Relaxed point defects in Sr2Zn5Ga3 (P4mm)

Each is one defect in a periodic cell, named by the atoms that it adds and removes. Nearby atoms may have rearranged, and its site needn't be the most stable one. Unless it was free, the lattice is the bulk crystal's, which may come from another functional.

One Sr vacancy (Ga15Sr9Zn25), relaxed in r2SCAN:
49
Lattice="-4.3317 -8.6633 0 -8.6633 4.3317 0 0 8.6633 -10.7128" pbc="T T T"
Sr -8.661 4.329 -10.708
Sr -4.323 4.333 -10.703
Sr -4.332 8.667 -10.707
Sr -0.007 8.662 -10.706
Ga -10.807 6.484 -9.466
Ga -6.485 6.504 -9.423
Ga -2.168 6.481 -9.411
Ga -6.519 10.829 -9.404
Ga -6.498 2.173 -9.327
Zn -6.499 -0.024 -8.016
Zn -8.711 2.171 -8.012
Zn -4.239 2.164 -8.018
Zn -2.167 4.276 -8.039
Zn -10.833 4.372 -8.032
Zn -6.509 4.375 -8.02
Zn -8.684 6.498 -8.041
Zn -4.325 6.508 -8.03
Zn -0.014 6.498 -8.029
Zn -6.492 8.655 -8.03
Zn -8.665 0.001 -6.636
Zn -4.307 0.018 -6.63
Zn -4.31 4.326 -6.647
Zn -8.701 4.368 -6.627
Zn -8.683 8.641 -6.647
Sr -6.499 2.183 -5.373
Sr -6.479 -2.167 -5.348
Sr -10.855 2.164 -5.348
Sr -6.498 6.484 -5.337
Ga -4.375 -4.366 -4.111
Ga -8.666 0.003 -4.083
Ga -4.301 0.034 -4.093
Ga -4.297 4.291 -4.11
Ga -8.693 4.359 -4.092
Zn -6.497 -4.406 -2.674
Zn -8.65 -2.176 -2.677
Zn -4.322 -2.169 -2.671
Zn -10.846 0.009 -2.678
Zn -6.493 0.003 -2.67
Zn -2.167 0.074 -2.667
Zn -8.656 2.174 -2.667
Zn -4.269 2.169 -2.665
Zn -0.086 2.171 -2.674
Zn -6.492 4.308 -2.679
Ga -10.837 -2.175 -1.31
Ga -6.486 -2.182 -1.285
Ga -2.161 -2.149 -1.277
Ga -6.489 2.166 -1.267
Ga -6.501 -6.488 -1.172
Sr -8.659 -0.004 -0.008

One Zn vacancy (Ga15Sr10Zn24), relaxed in r2SCAN:
49
Lattice="-4.3317 -8.6633 0 -8.6633 4.3317 0 0 8.6633 -10.7128" pbc="T T T"
Sr -4.354 -0.008 -10.681
Ga -6.504 2.155 -9.428
Ga -10.843 6.478 -9.447
Ga -6.514 6.481 -9.41
Ga -2.167 6.491 -9.394
Ga -6.508 10.829 -9.438
Zn -8.675 2.018 -8.077
Zn -10.96 4.323 -8.064
Zn -6.345 4.312 -8.061
Zn -8.69 6.625 -8.067
Zn -6.526 0.004 -8.019
Zn -12.984 2.165 -8.019
Zn -4.338 2.164 -8.03
Zn -2.147 4.304 -8.039
Zn -4.349 6.464 -8.028
Zn -6.51 8.669 -8.031
Zn -8.654 4.323 -7.008
Zn -8.685 -0.055 -6.619
Zn -4.377 0.003 -6.619
Zn -4.281 4.308 -6.61
Zn -8.651 8.695 -6.61
Sr -2.136 2.122 -5.358
Sr -10.795 2.191 -5.358
Sr -6.53 2.183 -5.359
Sr -6.535 6.457 -5.371
Sr -6.496 -2.173 -5.338
Ga -4.33 -4.408 -4.07
Ga -8.663 0.047 -4.083
Ga -4.283 -0.011 -4.064
Ga -4.397 4.331 -4.068
Zn -6.531 -4.334 -2.679
Zn -4.369 -2.22 -2.668
Zn -8.65 -2.138 -2.677
Zn -10.813 0.011 -2.684
Zn -6.491 -0.037 -2.654
Ga -2.002 -0.005 -2.725
Zn -8.672 2.241 -2.669
Zn -4.36 2.172 -2.667
Zn -6.605 4.314 -2.666
Zn -8.667 6.381 -2.671
Ga -6.507 -6.504 -1.281
Ga -10.843 -2.19 -1.309
Ga -2.185 -2.163 -1.268
Ga -6.527 2.163 -1.286
Ga -6.513 -2.185 -1.246
Sr -8.661 -4.348 -0.017
Sr -4.32 -4.335 -0.033
Sr -8.685 -0.009 -0.022
Sr -4.35 -0.015 -0.034

One Ga vacancy (Ga14Sr10Zn25), relaxed in r2SCAN:
49
Lattice="-4.3317 -8.6633 0 -8.6633 4.3317 0 0 8.6633 -10.7128" pbc="T T T"
Sr -4.347 8.664 -10.684
Ga -6.497 2.154 -9.453
Ga -2.167 6.502 -9.45
Ga -10.834 6.495 -9.422
Ga -6.494 6.497 -9.412
Ga -6.493 10.835 -9.44
Zn -6.62 -0.004 -8.076
Zn -4.344 2.305 -8.079
Zn -10.67 4.331 -8.072
Zn -8.667 10.691 -8.087
Zn -8.657 2.175 -8.04
Zn -6.474 4.313 -8.044
Zn -2.176 4.345 -8.037
Zn -8.672 6.473 -8.032
Zn -4.316 6.503 -8.031
Zn -6.525 8.675 -8.033
Zn -4.315 0 -7.019
Zn -8.702 0.011 -6.63
Zn -8.607 4.315 -6.611
Zn -4.318 4.374 -6.613
Zn -8.682 8.621 -6.622
Sr -6.46 -2.136 -5.363
Sr -6.461 2.129 -5.362
Sr -2.201 2.137 -5.374
Sr -10.859 2.194 -5.366
Sr -6.495 6.502 -5.344
Ga -4.331 -4.254 -4.07
Ga -8.593 -0.004 -4.072
Ga -8.74 4.339 -4.059
Ga -4.338 4.257 -4.063
Zn -6.493 -4.335 -2.682
Zn -8.68 -2.198 -2.678
Zn -12.974 -2.124 -2.683
Zn -4.337 -2.016 -2.681
Zn -10.798 -0.023 -2.683
Zn -6.368 0.005 -2.68
Zn -2.316 -0.009 -2.688
Zn -4.323 2.015 -2.68
Zn -8.663 2.163 -2.674
Zn -6.534 4.352 -2.683
Ga -6.496 -6.514 -1.31
Ga -10.832 -2.166 -1.261
Ga -6.499 -2.156 -1.295
Ga -2.177 -2.164 -1.305
Ga -6.486 2.17 -1.308
Sr -8.64 -4.323 -0.044
Sr -4.341 -4.328 -0.043
Sr -8.674 -0.006 -0.036
Sr -8.652 4.323 -0.032
